Relaxed structures from a DFT study of Si2H6 adsorbed on hydroxylated anatase TiO2(001), with 4.7 terminal OH per nm²

They can include metastable forms and reference structures, such as a clean host or a free molecule. Learned potentials proposed many of the starting structures, and made any amorphous part.

A slab (H18O78Si2Ti36), relaxed in r2SCAN+rVV10 with the first 63 atoms held:
134
Lattice="11.3252 0 0 0 11.3252 0 0 0 33" pbc="T T F"
H 8.209 0.358 5
H 1.219 0.565 5.51
H 5.074 3.08 5.616
O 7.602 0.597 5.709
H 11.316 2.146 5.725
O 0.296 0.587 5.818
O 3.492 0.589 5.821
H 3.692 1.567 5.768
H 7.426 2.144 5.76
O 11.254 3.138 5.788
O 4.137 3.077 5.883
O 7.269 3.125 5.881
O 0.017 5.879 6.621
O 3.733 5.895 6.627
O 7.56 5.909 6.598
O 11.28 9.149 6.622
O 3.805 9.166 6.598
O 7.571 9.197 6.658
Ti 11.31 4.165 7.205
Ti 3.755 10.856 7.22
Ti 7.536 10.867 7.233
Ti 3.772 4.221 7.28
Ti 7.527 4.213 7.252
Ti 11.322 10.812 7.269
Ti -0.001 7.499 7.414
Ti 3.772 7.538 7.405
Ti 7.549 7.511 7.417
O 9.453 11.131 7.65
O 5.666 11.151 7.643
O 1.909 3.917 7.657
O 9.411 4.004 7.693
O 5.644 4.198 7.778
O 5.663 7.532 7.775
O 9.434 7.519 7.785
O 1.884 7.566 7.78
O 1.871 10.9 7.752
O 3.765 3.738 9.233
O 7.541 3.722 9.218
O 11.323 3.737 9.187
O 7.551 11.246 9.197
O 11.315 11.25 9.237
O 3.781 11.277 9.204
O 3.774 7.502 9.328
O 7.546 7.479 9.333
O 11.324 7.494 9.337
Ti 1.874 3.714 9.639
Ti 9.431 3.734 9.633
Ti 5.655 11.305 9.639
Ti 9.438 11.298 9.65
Ti 5.659 3.75 9.663
Ti 1.887 7.501 9.727
Ti 5.658 7.518 9.728
Ti 9.437 7.51 9.728
Ti 1.89 11.271 9.658
O 1.877 1.839 10.058
O 5.665 1.846 10.059
O 9.434 1.844 10.06
O 1.883 5.615 10.093
O 5.657 5.631 10.125
O 9.435 5.617 10.103
O 1.894 9.389 10.119
O 5.66 9.404 10.093
O 9.427 9.398 10.096
O 5.645 11.287 11.608
O 9.442 11.294 11.636
O 1.874 3.721 11.671
O 5.666 3.722 11.694
O 9.427 3.724 11.678
O 1.887 7.511 11.671
O 5.657 7.517 11.698
O 9.428 7.507 11.688
O 1.88 11.294 11.657
Ti 1.885 9.413 12.039
Ti 5.655 9.409 12.032
Ti 9.428 9.413 12.029
Ti 5.652 1.83 12.083
Ti 1.887 1.861 12.104
Ti 9.428 1.864 12.094
Ti 1.881 5.612 12.096
Ti 5.667 5.589 12.126
Ti 9.431 5.6 12.126
O 3.768 9.411 12.438
O 7.543 9.408 12.424
O 11.32 9.376 12.429
O 3.762 1.839 12.534
O 7.551 1.808 12.506
O 11.315 1.815 12.544
O 3.777 5.614 12.53
O 11.322 5.592 12.538
O 7.54 5.618 12.575
O 5.669 1.459 13.984
O 1.894 6.032 13.991
O 1.877 9.429 13.992
O 9.433 9.434 13.973
O 5.659 9.469 13.982
O 1.88 1.721 14.092
O 9.413 1.703 14.088
O 5.631 5.793 14.114
O 9.452 5.859 14.068
Ti 7.544 9.402 14.347
Ti 11.317 9.397 14.342
Ti 3.77 9.433 14.358
Ti 0.004 1.445 14.507
Ti 3.788 1.425 14.521
Ti 7.543 1.387 14.479
Ti 0.009 6.08 14.507
Ti 3.77 6.101 14.483
Ti 7.556 6.054 14.559
O 3.803 7.78 15.119
O 7.533 7.773 15.127
O 11.298 7.784 15.135
O 7.582 11.054 15.138
O 11.299 11.103 15.089
O 3.737 11.065 15.159
O 4.058 2.49 15.914
O 7.219 2.499 15.912
O 0.244 5.02 15.904
O 3.421 4.975 15.903
O 11.274 2.481 16.039
H 3.854 3.468 15.981
H 0.091 4.041 16.03
H 7.551 4.058 16.049
O 7.612 5.049 15.995
H 6.289 2.486 16.202
H 2.486 4.977 16.174
H 10.763 2.143 16.786
H 1.641 9.472 16.946
H 9.585 9.556 17.001
H 9.658 0.572 17.541
H 1.739 0.477 17.58
Si 1.175 10.477 17.938
Si 10.152 10.551 17.949
H 1.688 10.078 19.273
H 9.605 10.274 19.301

A slab (H18O78Si2Ti36), relaxed in r2SCAN+rVV10 with the first 63 atoms held:
134
Lattice="11.3252 0 0 0 11.3252 0 0 0 33" pbc="T T F"
H 8.209 0.358 5
H 1.219 0.565 5.51
H 5.074 3.08 5.616
O 7.602 0.597 5.709
H 11.316 2.146 5.725
O 0.296 0.587 5.818
O 3.492 0.589 5.821
H 3.692 1.567 5.768
H 7.426 2.144 5.76
O 11.254 3.138 5.788
O 4.137 3.077 5.883
O 7.269 3.125 5.881
O 0.017 5.879 6.621
O 3.733 5.895 6.627
O 7.56 5.909 6.598
O 11.28 9.149 6.622
O 3.805 9.166 6.598
O 7.571 9.197 6.658
Ti 11.31 4.165 7.205
Ti 3.755 10.856 7.22
Ti 7.536 10.867 7.233
Ti 3.772 4.221 7.28
Ti 7.527 4.213 7.252
Ti 11.322 10.812 7.269
Ti -0.001 7.499 7.414
Ti 3.772 7.538 7.405
Ti 7.549 7.511 7.417
O 9.453 11.131 7.65
O 5.666 11.151 7.643
O 1.909 3.917 7.657
O 9.411 4.004 7.693
O 5.644 4.198 7.778
O 5.663 7.532 7.775
O 9.434 7.519 7.785
O 1.884 7.566 7.78
O 1.871 10.9 7.752
O 3.765 3.738 9.233
O 7.541 3.722 9.218
O 11.323 3.737 9.187
O 7.551 11.246 9.197
O 11.315 11.25 9.237
O 3.781 11.277 9.204
O 3.774 7.502 9.328
O 7.546 7.479 9.333
O 11.324 7.494 9.337
Ti 1.874 3.714 9.639
Ti 9.431 3.734 9.633
Ti 5.655 11.305 9.639
Ti 9.438 11.298 9.65
Ti 5.659 3.75 9.663
Ti 1.887 7.501 9.727
Ti 5.658 7.518 9.728
Ti 9.437 7.51 9.728
Ti 1.89 11.271 9.658
O 1.877 1.839 10.058
O 5.665 1.846 10.059
O 9.434 1.844 10.06
O 1.883 5.615 10.093
O 5.657 5.631 10.125
O 9.435 5.617 10.103
O 1.894 9.389 10.119
O 5.66 9.404 10.093
O 9.427 9.398 10.096
O 5.65 11.287 11.607
O 9.443 11.296 11.638
O 1.872 3.721 11.672
O 5.668 3.722 11.694
O 9.428 3.725 11.678
O 1.888 7.51 11.672
O 5.66 7.517 11.699
O 9.427 7.508 11.687
O 1.88 11.292 11.655
Ti 1.888 9.412 12.038
Ti 5.658 9.409 12.032
Ti 9.429 9.415 12.028
Ti 5.655 1.829 12.084
Ti 1.885 1.857 12.109
Ti 9.431 1.867 12.095
Ti 1.881 5.609 12.097
Ti 5.668 5.588 12.125
Ti 9.429 5.602 12.125
O 3.771 9.414 12.437
O 7.545 9.41 12.425
O 11.322 9.376 12.427
O 3.765 1.841 12.53
O 7.554 1.812 12.511
O 3.777 5.617 12.53
O 11.321 5.595 12.54
O 11.313 1.816 12.55
O 7.54 5.619 12.576
O 5.668 1.448 13.981
O 1.892 6.015 13.997
O 1.879 9.421 13.991
O 9.436 9.429 13.972
O 5.661 9.47 13.982
O 1.883 1.691 14.082
O 9.415 1.726 14.095
O 5.631 5.786 14.116
O 9.45 5.865 14.067
Ti 7.547 9.406 14.349
Ti 11.32 9.395 14.338
Ti 3.773 9.431 14.357
Ti 3.786 1.416 14.513
Ti 7.543 1.396 14.484
Ti 11.317 1.437 14.52
Ti 0.006 6.075 14.508
Ti 3.772 6.097 14.483
Ti 7.555 6.056 14.562
O 3.804 7.775 15.116
O 7.528 7.775 15.126
O 11.306 7.781 15.138
O 7.591 11.059 15.135
O 11.313 11.097 15.089
O 3.736 11.06 15.161
O 4.048 2.488 15.905
O 7.186 2.512 15.902
O 0.217 5.009 15.906
O 3.427 4.974 15.91
H 3.849 3.467 15.97
O 7.615 5.057 16.002
O 11.313 2.451 16.067
H 0.075 4.034 16.055
H 7.549 4.067 16.061
H 6.25 2.507 16.171
H 2.491 4.978 16.175
H 9.433 9.438 16.815
H 0.15 2.015 16.912
H 1.793 9.543 16.893
H 0.877 0.152 17.999
Si 10.173 9.02 18.033
H 10.266 7.542 18.074
Si 0.978 9.992 18.05
H 9.418 9.504 19.217
H 1.697 9.628 19.297

A slab (H18O78Si2Ti36), relaxed in r2SCAN+rVV10 with the first 63 atoms held:
134
Lattice="11.3252 0 0 0 11.3252 0 0 0 33" pbc="T T F"
H 8.209 0.358 5
H 1.219 0.565 5.51
H 5.074 3.08 5.616
O 7.602 0.597 5.709
H 11.316 2.146 5.725
O 0.296 0.587 5.818
O 3.492 0.589 5.821
H 3.692 1.567 5.768
H 7.426 2.144 5.76
O 11.254 3.138 5.788
O 4.137 3.077 5.883
O 7.269 3.125 5.881
O 0.017 5.879 6.621
O 3.733 5.895 6.627
O 7.56 5.909 6.598
O 11.28 9.149 6.622
O 3.805 9.166 6.598
O 7.571 9.197 6.658
Ti 11.31 4.165 7.205
Ti 3.755 10.856 7.22
Ti 7.536 10.867 7.233
Ti 3.772 4.221 7.28
Ti 7.527 4.213 7.252
Ti 11.322 10.812 7.269
Ti -0.001 7.499 7.414
Ti 3.772 7.538 7.405
Ti 7.549 7.511 7.417
O 9.453 11.131 7.65
O 5.666 11.151 7.643
O 1.909 3.917 7.657
O 9.411 4.004 7.693
O 5.644 4.198 7.778
O 5.663 7.532 7.775
O 9.434 7.519 7.785
O 1.884 7.566 7.78
O 1.871 10.9 7.752
O 3.765 3.738 9.233
O 7.541 3.722 9.218
O 11.323 3.737 9.187
O 7.551 11.246 9.197
O 11.315 11.25 9.237
O 3.781 11.277 9.204
O 3.774 7.502 9.328
O 7.546 7.479 9.333
O 11.324 7.494 9.337
Ti 1.874 3.714 9.639
Ti 9.431 3.734 9.633
Ti 5.655 11.305 9.639
Ti 9.438 11.298 9.65
Ti 5.659 3.75 9.663
Ti 1.887 7.501 9.727
Ti 5.658 7.518 9.728
Ti 9.437 7.51 9.728
Ti 1.89 11.271 9.658
O 1.877 1.839 10.058
O 5.665 1.846 10.059
O 9.434 1.844 10.06
O 1.883 5.615 10.093
O 5.657 5.631 10.125
O 9.435 5.617 10.103
O 1.894 9.389 10.119
O 5.66 9.404 10.093
O 9.427 9.398 10.096
O 5.65 11.286 11.602
O 9.44 11.295 11.636
O 1.87 3.721 11.672
O 5.669 3.722 11.694
O 9.431 3.724 11.679
O 1.889 7.512 11.671
O 5.657 7.517 11.7
O 9.431 7.509 11.688
O 1.883 11.294 11.656
Ti 1.887 9.412 12.039
Ti 5.657 9.408 12.033
Ti 9.431 9.414 12.03
Ti 5.657 1.826 12.078
Ti 1.884 1.859 12.109
Ti 9.43 1.864 12.096
Ti 1.88 5.611 12.096
Ti 5.669 5.586 12.126
Ti 9.431 5.6 12.125
O 3.771 9.418 12.44
O 7.545 9.41 12.426
O 11.322 9.385 12.43
O 3.765 1.846 12.531
O 7.551 1.819 12.509
O 3.776 5.613 12.53
O 11.322 5.597 12.54
O 11.315 1.815 12.554
O 7.542 5.621 12.575
O 5.669 1.399 13.966
O 1.893 6.033 13.992
O 1.88 9.419 13.99
O 9.437 9.443 13.977
O 5.659 9.482 13.984
O 1.886 1.696 14.089
O 9.411 1.691 14.086
O 5.633 5.779 14.116
O 9.452 5.861 14.068
Ti 7.544 9.408 14.35
Ti 11.321 9.405 14.344
Ti 3.772 9.434 14.362
Ti 3.791 1.415 14.505
Ti 7.538 1.382 14.48
Ti 11.319 1.433 14.522
Ti 0.008 6.086 14.507
Ti 3.772 6.094 14.479
Ti 7.557 6.056 14.561
O 3.819 7.773 15.108
O 7.531 7.776 15.124
O 11.295 7.791 15.137
O -0.001 11.098 15.116
O 3.723 11.062 15.176
O 7.593 11.05 15.154
O 4.109 2.516 15.865
O 7.162 2.517 15.873
H 3.864 3.486 15.948
O 0.237 5.023 15.904
O 3.41 4.975 15.906
O 11.268 2.48 16.039
H 0.071 4.048 16.038
O 7.615 5.057 16.002
H 6.214 2.532 16.109
H 7.542 4.067 16.053
H 2.471 4.972 16.162
H 1.874 9.177 16.73
H 11.284 2.051 16.905
H 2.323 1.444 17.592
H 3.872 9.556 18.029
Si 2.39 9.614 18.05
H 0.201 0.578 18.305
Si 1.678 0.465 18.503
H 1.88 8.677 19.083
H 1.969 0.848 19.907

A slab (H18O78Si2Ti36), relaxed in r2SCAN+rVV10 with the first 63 atoms held:
134
Lattice="11.3252 0 0 0 11.3252 0 0 0 33" pbc="T T F"
H 8.209 0.358 5
H 1.219 0.565 5.51
H 5.074 3.08 5.616
O 7.602 0.597 5.709
H 11.316 2.146 5.725
O 0.296 0.587 5.818
O 3.492 0.589 5.821
H 3.692 1.567 5.768
H 7.426 2.144 5.76
O 11.254 3.138 5.788
O 4.137 3.077 5.883
O 7.269 3.125 5.881
O 0.017 5.879 6.621
O 3.733 5.895 6.627
O 7.56 5.909 6.598
O 11.28 9.149 6.622
O 3.805 9.166 6.598
O 7.571 9.197 6.658
Ti 11.31 4.165 7.205
Ti 3.755 10.856 7.22
Ti 7.536 10.867 7.233
Ti 3.772 4.221 7.28
Ti 7.527 4.213 7.252
Ti 11.322 10.812 7.269
Ti -0.001 7.499 7.414
Ti 3.772 7.538 7.405
Ti 7.549 7.511 7.417
O 9.453 11.131 7.65
O 5.666 11.151 7.643
O 1.909 3.917 7.657
O 9.411 4.004 7.693
O 5.644 4.198 7.778
O 5.663 7.532 7.775
O 9.434 7.519 7.785
O 1.884 7.566 7.78
O 1.871 10.9 7.752
O 3.765 3.738 9.233
O 7.541 3.722 9.218
O 11.323 3.737 9.187
O 7.551 11.246 9.197
O 11.315 11.25 9.237
O 3.781 11.277 9.204
O 3.774 7.502 9.328
O 7.546 7.479 9.333
O 11.324 7.494 9.337
Ti 1.874 3.714 9.639
Ti 9.431 3.734 9.633
Ti 5.655 11.305 9.639
Ti 9.438 11.298 9.65
Ti 5.659 3.75 9.663
Ti 1.887 7.501 9.727
Ti 5.658 7.518 9.728
Ti 9.437 7.51 9.728
Ti 1.89 11.271 9.658
O 1.877 1.839 10.058
O 5.665 1.846 10.059
O 9.434 1.844 10.06
O 1.883 5.615 10.093
O 5.657 5.631 10.125
O 9.435 5.617 10.103
O 1.894 9.389 10.119
O 5.66 9.404 10.093
O 9.427 9.398 10.096
O 5.68 11.301 11.642
O 1.892 3.717 11.674
O 5.663 3.728 11.688
O 9.416 3.731 11.682
O 1.888 7.491 11.709
O 5.638 7.515 11.71
O 9.453 7.515 11.688
O 1.857 11.286 11.651
O 9.434 11.305 11.651
Ti 5.668 1.848 12.048
Ti 1.875 9.401 12.013
Ti 5.657 9.417 12.001
Ti 9.438 9.414 12.002
Ti 1.852 1.834 12.051
Ti 9.438 1.861 12.064
Ti 1.879 5.591 12.081
Ti 5.652 5.604 12.071
Ti 9.455 5.611 12.066
O 3.768 9.427 12.416
O 7.548 9.415 12.413
O 11.318 9.41 12.428
O 3.778 1.765 12.483
O 7.534 5.681 12.52
O 7.548 1.807 12.556
O 11.301 1.827 12.552
O 0.011 5.615 12.553
O 3.776 5.63 12.581
O 1.896 1.648 14.035
O 9.427 5.874 14.037
O 1.885 9.411 14.008
O 5.656 9.423 13.99
O 9.428 9.411 14.004
O 5.63 1.78 14.117
O 9.432 1.805 14.154
O 5.686 5.65 14.168
O 1.878 5.706 14.158
Ti 3.769 9.39 14.284
Ti 7.545 9.429 14.282
Ti 11.318 9.413 14.305
Ti 3.785 1.404 14.366
Ti 7.537 6.068 14.403
Ti 0.009 1.461 14.5
Ti 7.57 1.478 14.465
Ti 3.778 6.001 14.482
Ti 11.313 6.038 14.488
O 3.785 7.682 15.021
O 7.507 7.724 15.012
O 3.787 11.09 15.024
O 7.53 11.127 15.03
O 0.016 7.725 15.059
O 11.302 11.1 15.052
O 0.28 2.445 16.036
O 3.498 2.525 16.008
O 7.424 2.588 16.022
O 7.969 4.97 16.026
O 11.011 5.038 16.021
H 3.671 3.593 16.052
H 7.72 3.938 16.058
O 3.807 4.935 16.084
H 2.561 2.411 16.245
H 8.933 5.029 16.168
H 6.605 2.452 16.512
H 3.218 5.275 16.771
Si 0.075 3.766 16.948
H 1.773 9.199 16.939
H 1.896 6.79 17.226
H 1.363 4.03 17.655
Si 1.441 8.065 17.833
H 10.312 3.559 17.933
H 11.307 8.001 18.073
H 2.147 8.247 19.125
